Relaxed structures from a DFT study of CO adsorbed on Rh(211) precovered with 5.6 CO per nm²

They can include metastable forms and reference structures, such as a clean host or a free molecule. Learned potentials proposed many of the starting structures, and made any amorphous part.

A slab (C7O7Rh72), relaxed in rev-vdW-DF2 with the first 36 atoms held:
86
Lattice="10.4379 0 0 -2.0876 10.227 0 0 0 25" pbc="T T F"
Rh 9.394 0.852 6
Rh 7.307 2.557 6
Rh 5.219 4.261 6
Rh 3.131 5.966 6
Rh 1.044 7.67 6
Rh -1.044 9.375 6
Rh 3.479 0 6.778
Rh 1.392 1.704 6.778
Rh -0.696 3.409 6.778
Rh 7.654 5.114 6.778
Rh 5.567 6.818 6.778
Rh 3.479 8.523 6.778
Rh 5.915 0.852 7.556
Rh 3.827 2.557 7.556
Rh 1.74 4.261 7.556
Rh -0.348 5.966 7.556
Rh 8.002 7.67 7.556
Rh 5.915 9.375 7.556
Rh 0 0 8.334
Rh 8.35 1.704 8.334
Rh 6.263 3.409 8.334
Rh 4.175 5.114 8.334
Rh 2.088 6.818 8.334
Rh 0 8.523 8.334
Rh 2.436 0.852 9.112
Rh 0.348 2.557 9.112
Rh 8.698 4.261 9.112
Rh 6.611 5.966 9.112
Rh 4.523 7.67 9.112
Rh 2.436 9.375 9.112
Rh 6.959 0 9.89
Rh 4.871 1.704 9.89
Rh 2.783 3.409 9.89
Rh 0.696 5.114 9.89
Rh -1.392 6.818 9.89
Rh 6.959 8.523 9.89
Rh 7.292 2.539 10.642
Rh 5.21 4.249 10.64
Rh 3.124 5.956 10.64
Rh 1.03 7.654 10.642
Rh 9.385 0.838 10.659
Rh -1.059 9.36 10.652
Rh 1.38 1.695 11.42
Rh 9.735 3.39 11.405
Rh 7.643 5.094 11.408
Rh 5.556 6.807 11.415
Rh 3.47 8.508 11.416
Rh 1.372 10.211 11.404
Rh 5.91 0.854 12.192
Rh 3.825 2.559 12.194
Rh 1.75 4.266 12.209
Rh -0.347 5.964 12.188
Rh 8.003 7.672 12.203
Rh 5.93 9.381 12.208
Rh 8.324 1.715 12.993
Rh 6.274 3.414 13.004
Rh 4.175 5.115 12.996
Rh 2.087 6.819 12.998
Rh 0.015 8.509 12.992
Rh 8.328 10.195 13.095
Rh 8.694 4.247 13.696
Rh 6.59 5.907 13.681
Rh 4.477 7.619 13.747
Rh 2.388 9.361 13.685
Rh 2.453 0.828 13.762
Rh 0.304 2.548 13.767
Rh 2.823 3.435 14.541
Rh 0.688 5.126 14.542
Rh 6.915 8.406 14.545
Rh 4.803 10.199 14.504
Rh 4.917 1.748 14.568
Rh -1.38 6.822 14.558
C 0.658 0.807 14.855
C 5.178 8.527 15.667
C 4.421 3.319 15.773
C 0.224 6.662 15.793
O 0.502 0.6 16.014
C 6.271 1.128 16.013
C 1.678 4.176 16.041
C 8.003 7.706 16.084
O 4.87 3.905 16.678
O 0.684 7.209 16.715
O 4.795 8.117 16.704
O 6.512 1.36 17.129
O 1.584 4.06 17.199
O 8.028 7.723 17.248

A slab (C7O7Rh72), relaxed in rev-vdW-DF2 with the first 36 atoms held:
86
Lattice="10.4379 0 0 -2.0876 10.227 0 0 0 25" pbc="T T F"
Rh 9.394 0.852 6
Rh 7.307 2.557 6
Rh 5.219 4.261 6
Rh 3.131 5.966 6
Rh 1.044 7.67 6
Rh -1.044 9.375 6
Rh 3.479 0 6.778
Rh 1.392 1.704 6.778
Rh -0.696 3.409 6.778
Rh 7.654 5.114 6.778
Rh 5.567 6.818 6.778
Rh 3.479 8.523 6.778
Rh 5.915 0.852 7.556
Rh 3.827 2.557 7.556
Rh 1.74 4.261 7.556
Rh -0.348 5.966 7.556
Rh 8.002 7.67 7.556
Rh 5.915 9.375 7.556
Rh 0 0 8.334
Rh 8.35 1.704 8.334
Rh 6.263 3.409 8.334
Rh 4.175 5.114 8.334
Rh 2.088 6.818 8.334
Rh 0 8.523 8.334
Rh 2.436 0.852 9.112
Rh 0.348 2.557 9.112
Rh 8.698 4.261 9.112
Rh 6.611 5.966 9.112
Rh 4.523 7.67 9.112
Rh 2.436 9.375 9.112
Rh 6.959 0 9.89
Rh 4.871 1.704 9.89
Rh 2.783 3.409 9.89
Rh 0.696 5.114 9.89
Rh -1.392 6.818 9.89
Rh 6.959 8.523 9.89
Rh 9.389 0.846 10.639
Rh 7.294 2.54 10.644
Rh 3.121 5.953 10.647
Rh -1.057 9.359 10.644
Rh 5.205 4.248 10.65
Rh 1.034 7.654 10.65
Rh 1.379 1.692 11.412
Rh 9.732 3.394 11.412
Rh 7.636 5.104 11.415
Rh 5.551 6.808 11.429
Rh 3.473 8.505 11.429
Rh 1.386 10.207 11.415
Rh 5.922 0.853 12.208
Rh 3.83 2.558 12.19
Rh 1.743 4.266 12.208
Rh -0.348 5.969 12.19
Rh 8.001 7.677 12.208
Rh 5.909 9.368 12.192
Rh 0.006 0.001 13.001
Rh 8.35 1.71 13.001
Rh 6.274 3.405 13.006
Rh 4.177 5.102 12.992
Rh 2.075 6.817 12.992
Rh -0.006 8.532 13.006
Rh 2.423 0.838 13.695
Rh 0.316 2.518 13.698
Rh 8.687 4.246 13.695
Rh 6.599 5.92 13.697
Rh 2.394 9.355 13.697
Rh 4.481 7.619 13.859
Rh 6.982 0.021 14.541
Rh 4.86 1.71 14.548
Rh 2.78 3.389 14.543
Rh 0.677 5.106 14.543
Rh -1.384 6.808 14.548
Rh 6.974 8.55 14.541
C 4.117 7.175 15.619
C 4.341 3.201 15.827
C 0.179 6.596 15.829
C 6.505 10.097 15.775
C 5.839 0.752 16.044
C 1.591 4.08 16.032
C 7.915 7.571 16.044
O 9.044 0.422 16.7
O 3.902 6.912 16.718
O 4.761 3.728 16.78
O 0.609 7.112 16.783
O 5.747 0.623 17.202
O 1.463 3.922 17.183
O 7.804 7.452 17.201

A slab (C7O7Rh72), relaxed in rev-vdW-DF2 with the first 36 atoms held:
86
Lattice="10.4379 0 0 -2.0876 10.227 0 0 0 25" pbc="T T F"
Rh 9.394 0.852 6
Rh 7.307 2.557 6
Rh 5.219 4.261 6
Rh 3.131 5.966 6
Rh 1.044 7.67 6
Rh -1.044 9.375 6
Rh 3.479 0 6.778
Rh 1.392 1.704 6.778
Rh -0.696 3.409 6.778
Rh 7.654 5.114 6.778
Rh 5.567 6.818 6.778
Rh 3.479 8.523 6.778
Rh 5.915 0.852 7.556
Rh 3.827 2.557 7.556
Rh 1.74 4.261 7.556
Rh -0.348 5.966 7.556
Rh 8.002 7.67 7.556
Rh 5.915 9.375 7.556
Rh 0 0 8.334
Rh 8.35 1.704 8.334
Rh 6.263 3.409 8.334
Rh 4.175 5.114 8.334
Rh 2.088 6.818 8.334
Rh 0 8.523 8.334
Rh 2.436 0.852 9.112
Rh 0.348 2.557 9.112
Rh 8.698 4.261 9.112
Rh 6.611 5.966 9.112
Rh 4.523 7.67 9.112
Rh 2.436 9.375 9.112
Rh 6.959 0 9.89
Rh 4.871 1.704 9.89
Rh 2.783 3.409 9.89
Rh 0.696 5.114 9.89
Rh -1.392 6.818 9.89
Rh 6.959 8.523 9.89
Rh 9.38 0.836 10.645
Rh 3.117 5.95 10.641
Rh 1.034 7.659 10.639
Rh -1.053 9.364 10.64
Rh 7.292 2.542 10.661
Rh 5.209 4.245 10.653
Rh 1.383 1.692 11.411
Rh 9.724 3.395 11.408
Rh 7.645 5.097 11.421
Rh 5.555 6.803 11.405
Rh 3.469 8.506 11.411
Rh 1.38 10.215 11.411
Rh 5.917 0.859 12.206
Rh 3.839 2.56 12.212
Rh 1.738 4.264 12.184
Rh -0.348 5.974 12.209
Rh 8.009 7.669 12.183
Rh 5.917 9.382 12.205
Rh 0.003 0.013 12.997
Rh 8.369 1.679 13.001
Rh 4.159 5.125 12.985
Rh 2.086 6.823 13
Rh 0.006 8.525 12.998
Rh 6.234 3.385 13.106
Rh 2.4 0.809 13.699
Rh 0.332 2.55 13.697
Rh 4.497 7.635 13.697
Rh 2.408 9.343 13.691
Rh 8.704 4.224 13.767
Rh 6.586 5.983 13.751
Rh 2.76 3.401 14.527
Rh 0.722 5.116 14.549
Rh -1.361 6.876 14.548
Rh 6.975 8.523 14.523
Rh 4.82 1.616 14.58
Rh 4.824 10.193 14.569
C 6.935 4.245 14.856
C 2.308 4.9 15.816
C 8.551 8.379 15.807
C 3.514 2.245 16.007
O 6.758 4.093 16.02
C -0.391 5.918 16.046
C 5.664 9.001 15.986
C 6.116 1.068 16.065
O 2.755 5.411 16.765
O -1.483 8.933 16.751
O 3.265 2.017 17.125
O 5.469 8.679 17.093
O 6.291 1.287 17.195
O -0.474 5.815 17.206

A slab (C7O7Rh72), relaxed in rev-vdW-DF2 with the first 36 atoms held:
86
Lattice="10.4379 0 0 -2.0876 10.227 0 0 0 25" pbc="T T F"
Rh 9.394 0.852 6
Rh 7.307 2.557 6
Rh 5.219 4.261 6
Rh 3.131 5.966 6
Rh 1.044 7.67 6
Rh -1.044 9.375 6
Rh 3.479 0 6.778
Rh 1.392 1.704 6.778
Rh -0.696 3.409 6.778
Rh 7.654 5.114 6.778
Rh 5.567 6.818 6.778
Rh 3.479 8.523 6.778
Rh 5.915 0.852 7.556
Rh 3.827 2.557 7.556
Rh 1.74 4.261 7.556
Rh -0.348 5.966 7.556
Rh 8.002 7.67 7.556
Rh 5.915 9.375 7.556
Rh 0 0 8.334
Rh 8.35 1.704 8.334
Rh 6.263 3.409 8.334
Rh 4.175 5.114 8.334
Rh 2.088 6.818 8.334
Rh 0 8.523 8.334
Rh 2.436 0.852 9.112
Rh 0.348 2.557 9.112
Rh 8.698 4.261 9.112
Rh 6.611 5.966 9.112
Rh 4.523 7.67 9.112
Rh 2.436 9.375 9.112
Rh 6.959 0 9.89
Rh 4.871 1.704 9.89
Rh 2.783 3.409 9.89
Rh 0.696 5.114 9.89
Rh -1.392 6.818 9.89
Rh 6.959 8.523 9.89
Rh 9.397 0.848 10.646
Rh 7.294 2.542 10.64
Rh 5.214 4.259 10.641
Rh 3.123 5.955 10.646
Rh -1.054 9.362 10.647
Rh 1.033 7.657 10.653
Rh 1.383 1.686 11.431
Rh 9.738 3.387 11.413
Rh 7.64 5.099 11.409
Rh 5.544 6.811 11.431
Rh 3.47 8.503 11.431
Rh 1.374 10.215 11.429
Rh 5.905 0.858 12.184
Rh 3.822 2.549 12.197
Rh 1.745 4.26 12.208
Rh -0.348 5.964 12.191
Rh 8.005 7.666 12.191
Rh 5.918 9.383 12.178
Rh 8.337 1.701 13.014
Rh 6.274 3.421 13.003
Rh 4.173 5.094 12.986
Rh 2.074 6.81 12.987
Rh 0.011 8.516 12.998
Rh 8.324 10.215 13.01
Rh 0.298 2.523 13.699
Rh 8.685 4.244 13.69
Rh 6.6 5.926 13.692
Rh 2.422 9.355 13.693
Rh 2.4 0.799 13.854
Rh 4.486 7.619 13.88
Rh 4.831 10.222 14.448
Rh 2.798 3.414 14.539
Rh 0.675 5.107 14.543
Rh 6.956 8.466 14.464
Rh 4.939 1.78 14.577
Rh -1.371 6.832 14.568
C 2.085 0.404 15.632
C 4.157 7.255 15.662
C 6.497 1.405 15.819
C 4.381 3.311 15.798
C 0.204 6.608 15.822
C 1.596 4.085 16.028
C 8.077 7.853 16.009
O 1.896 0.176 16.745
O 4.783 3.887 16.732
O 6.991 1.763 16.817
O 3.95 7.023 16.77
O 0.662 7.126 16.765
O 1.467 3.906 17.176
O 8.054 8.021 17.166

A slab (C7O7Rh72), relaxed in rev-vdW-DF2 with the first 36 atoms held:
86
Lattice="10.4379 0 0 -2.0876 10.227 0 0 0 25" pbc="T T F"
Rh 9.394 0.852 6
Rh 7.307 2.557 6
Rh 5.219 4.261 6
Rh 3.131 5.966 6
Rh 1.044 7.67 6
Rh -1.044 9.375 6
Rh 3.479 0 6.778
Rh 1.392 1.704 6.778
Rh -0.696 3.409 6.778
Rh 7.654 5.114 6.778
Rh 5.567 6.818 6.778
Rh 3.479 8.523 6.778
Rh 5.915 0.852 7.556
Rh 3.827 2.557 7.556
Rh 1.74 4.261 7.556
Rh -0.348 5.966 7.556
Rh 8.002 7.67 7.556
Rh 5.915 9.375 7.556
Rh 0 0 8.334
Rh 8.35 1.704 8.334
Rh 6.263 3.409 8.334
Rh 4.175 5.114 8.334
Rh 2.088 6.818 8.334
Rh 0 8.523 8.334
Rh 2.436 0.852 9.112
Rh 0.348 2.557 9.112
Rh 8.698 4.261 9.112
Rh 6.611 5.966 9.112
Rh 4.523 7.67 9.112
Rh 2.436 9.375 9.112
Rh 6.959 0 9.89
Rh 4.871 1.704 9.89
Rh 2.783 3.409 9.89
Rh 0.696 5.114 9.89
Rh -1.392 6.818 9.89
Rh 6.959 8.523 9.89
Rh 7.292 2.541 10.641
Rh 5.209 4.25 10.64
Rh 3.122 5.955 10.64
Rh 1.03 7.654 10.645
Rh 9.384 0.836 10.653
Rh -1.058 9.36 10.66
Rh 1.382 1.688 11.421
Rh 9.729 3.394 11.405
Rh 7.644 5.097 11.411
Rh 5.555 6.806 11.411
Rh 3.47 8.51 11.411
Rh 1.373 10.213 11.408
Rh 5.913 0.855 12.184
Rh 3.827 2.565 12.209
Rh 1.746 4.26 12.184
Rh -0.345 5.973 12.205
Rh 8.005 7.677 12.206
Rh 5.926 9.378 12.212
Rh 8.333 1.716 12.986
Rh 6.261 3.414 13.001
Rh 4.181 5.116 12.999
Rh 2.09 6.831 12.998
Rh 0.018 8.497 13
Rh 8.322 10.203 13.105
Rh 8.672 4.226 13.697
Rh 6.583 5.934 13.691
Rh 4.487 7.627 13.699
Rh 2.419 9.367 13.696
Rh 2.441 0.815 13.768
Rh 0.322 2.573 13.751
Rh 4.896 1.706 14.549
Rh 2.812 3.466 14.548
Rh 0.711 5.113 14.524
Rh 4.846 10.219 14.527
Rh 8.999 6.785 14.568
Rh 6.908 8.434 14.58
C 0.667 0.835 14.856
C 6.472 1.479 15.827
C 2.277 4.956 15.818
O 0.489 0.684 16.02
C 3.771 2.494 16.044
C -0.606 5.585 15.983
C 5.595 9.054 16.004
C 8.203 7.887 16.064
O 6.91 1.983 16.783
O 2.676 5.5 16.771
O -0.807 5.259 17.088
O 5.341 8.819 17.12
O 3.677 2.379 17.202
O 8.379 8.106 17.194
